Relaxed structures: Pm-3m RuAl(110) on C2/m As2Te3(001)

5 cells of RuAl(110) on 2 of As2Te3(001), with [1-10] along [010]; the film is strained by −1.6% and −4.5% in the plane and +2.2% along its normal. The learned potential PET-MAD placed the film on the substrate, for up to three pairs of terminations. DFT then relaxed up to 6 Å on each side of the interface, with the rest of the substrate held and the rest of the film rigid, and the same atoms of each slab alone.

The interface (30 Al, 24 As, 30 Ru and 36 Te atoms), relaxed in r2SCAN+rVV10:
120
Lattice="4.0217 0 0 0 14.6534 0 0 0 56" pbc="T T F"
As 2.025 6.978 7.324
As 0.015 14.304 7.324
Te 0.003 2.103 8.171
Te 2.014 9.429 8.171
Te 0.014 5.908 8.761
Te 2.025 13.234 8.761
As 2.007 1.299 10.14
As 4.018 8.626 10.14
Te 2.012 3.805 11.236
Te 0.001 11.132 11.236
Te 4.02 0.297 11.892
Te 2.009 7.623 11.892
As 0 2.824 12.989
As 2.011 10.151 12.989
Te 0 5.442 14.448
Te 2.011 12.769 14.448
Te 2.011 1.92 14.92
Te 0 9.246 14.92
As 2.011 4.353 15.946
As 0 11.679 15.946
As 0 0.545 17.2
As 2.011 7.871 17.2
Te 0 2.978 18.227
Te 2.011 10.305 18.227
Te 0 6.782 18.698
Te 2.011 14.108 18.698
As 2.011 2.074 20.158
As 0 9.4 20.158
Te 2.011 4.606 21.243
Te 0 11.932 21.243
Te 0 1.101 21.893
Te 2.011 8.428 21.893
As 0 3.634 22.978
As 2.011 10.96 22.978
Te 0 6.252 24.438
Te 2.011 13.579 24.438
Te 2.011 2.729 24.91
Te 0 10.056 24.91
As 2.011 5.162 25.936
As 0 12.489 25.936
As 0 1.354 27.19
As 2.011 8.681 27.19
Te 0 3.788 28.216
Te 2.011 11.114 28.216
Te 2.011 0.265 28.688
Te 0 7.591 28.688
As 2.011 2.883 30.147
As 0 10.21 30.147
Te 1.967 5.403 31.261
Te 0.02 12.722 31.329
Te 4.013 1.925 31.877
Te 2.009 9.232 31.897
As 3.978 4.463 33.046
As 2.033 11.627 32.997
Te 3.956 7.234 34.071
Te 1.94 3.655 35.115
Te 3.872 0.74 35.64
As 1.916 6.228 35.67
Te 1.809 10.257 35.69
As 1.859 13.401 35.704
Ru 1.857 0.407 37.594
Ru 1.851 12.082 37.663
Ru 1.86 3.404 37.801
Al 3.869 4.846 38.021
Ru 1.854 6.335 37.978
Ru 1.851 9.182 38.002
Al 3.86 10.65 38.027
Al 3.864 13.525 38.006
Al 3.869 1.965 38.062
Al 3.864 7.755 38.065
Ru 3.866 0.412 39.98
Al 1.856 1.884 40.009
Al 1.854 13.609 39.995
Ru 3.868 3.361 40.098
Al 1.857 4.798 40.078
Ru 3.869 6.272 40.139
Ru 3.865 9.212 40.146
Al 1.854 10.684 40.082
Ru 3.864 12.135 40.057
Al 1.856 7.75 40.175
Ru 1.854 0.418 42.179
Al 3.865 1.865 42.208
Ru 1.855 3.333 42.22
Al 3.866 4.798 42.25
Al 3.864 10.703 42.237
Ru 1.853 12.156 42.207
Al 3.864 13.616 42.207
Ru 1.855 6.268 42.256
Al 3.865 7.744 42.257
Ru 1.854 9.223 42.262
Ru 3.864 0.42 44.384
Al 1.853 1.885 44.368
Ru 3.864 3.351 44.384
Al 1.853 4.816 44.368
Ru 3.864 6.281 44.384
Al 1.853 7.747 44.368
Ru 3.864 9.212 44.384
Al 1.853 10.677 44.368
Ru 3.864 12.143 44.384
Al 1.853 13.608 44.368
Ru 1.854 0.42 46.501
Al 3.865 1.885 46.532
Ru 1.854 3.35 46.501
Al 3.865 4.816 46.532
Ru 1.854 6.281 46.501
Al 3.865 7.747 46.532
Ru 1.854 9.212 46.501
Al 3.865 10.677 46.532
Ru 1.854 12.142 46.501
Al 3.865 13.608 46.532
Al 1.855 1.886 48.614
Al 1.855 4.817 48.614
Al 1.855 7.748 48.614
Al 1.855 10.678 48.614
Al 1.855 13.609 48.614
Ru 3.865 0.421 48.663
Ru 3.865 3.351 48.663
Ru 3.865 6.282 48.663
Ru 3.865 9.213 48.663
Ru 3.865 12.143 48.663

The strained slab of Pm-3m RuAl(110) alone (30 Al and 30 Ru atoms), relaxed in r2SCAN+rVV10:
60
Lattice="4.0217 0 0 0 14.6534 0 0 0 24" pbc="T T F"
Ru 1.844 0.423 6.636
Ru 1.844 3.353 6.636
Ru 1.844 6.284 6.636
Ru 1.844 9.215 6.636
Ru 1.844 12.145 6.636
Al 3.855 1.888 6.684
Al 3.855 4.819 6.684
Al 3.855 7.749 6.684
Al 3.855 10.68 6.684
Al 3.855 13.611 6.684
Ru 3.855 0.423 8.798
Al 1.844 1.888 8.782
Ru 3.855 3.353 8.798
Al 1.844 4.819 8.782
Ru 3.855 6.284 8.798
Al 1.844 7.749 8.783
Ru 3.855 9.215 8.798
Al 1.844 10.68 8.782
Ru 3.855 12.145 8.798
Al 1.844 13.611 8.782
Ru 1.843 0.423 10.923
Al 3.854 1.888 10.93
Ru 1.843 3.353 10.923
Al 3.854 4.819 10.93
Ru 1.843 6.284 10.923
Al 3.854 7.749 10.929
Ru 1.843 9.215 10.923
Al 3.854 10.68 10.93
Ru 1.843 12.145 10.923
Al 3.854 13.611 10.93
Ru 3.853 0.423 13.079
Al 1.842 1.888 13.063
Ru 3.853 3.353 13.079
Al 1.842 4.818 13.063
Ru 3.853 6.284 13.079
Al 1.842 7.749 13.063
Ru 3.853 9.215 13.079
Al 1.842 10.68 13.063
Ru 3.853 12.145 13.079
Al 1.842 13.61 13.063
Ru 1.843 0.422 15.196
Al 3.854 1.888 15.226
Ru 1.843 3.353 15.196
Al 3.854 4.818 15.226
Ru 1.843 6.284 15.196
Al 3.854 7.749 15.226
Ru 1.843 9.214 15.196
Al 3.854 10.68 15.226
Ru 1.843 12.145 15.196
Al 3.854 13.61 15.226
Al 1.844 1.889 17.309
Al 1.844 4.819 17.309
Al 1.844 7.75 17.309
Al 1.844 10.681 17.309
Al 1.844 13.611 17.309
Ru 3.854 0.423 17.358
Ru 3.854 3.354 17.358
Ru 3.854 6.285 17.358
Ru 3.854 9.215 17.358
Ru 3.854 12.146 17.358
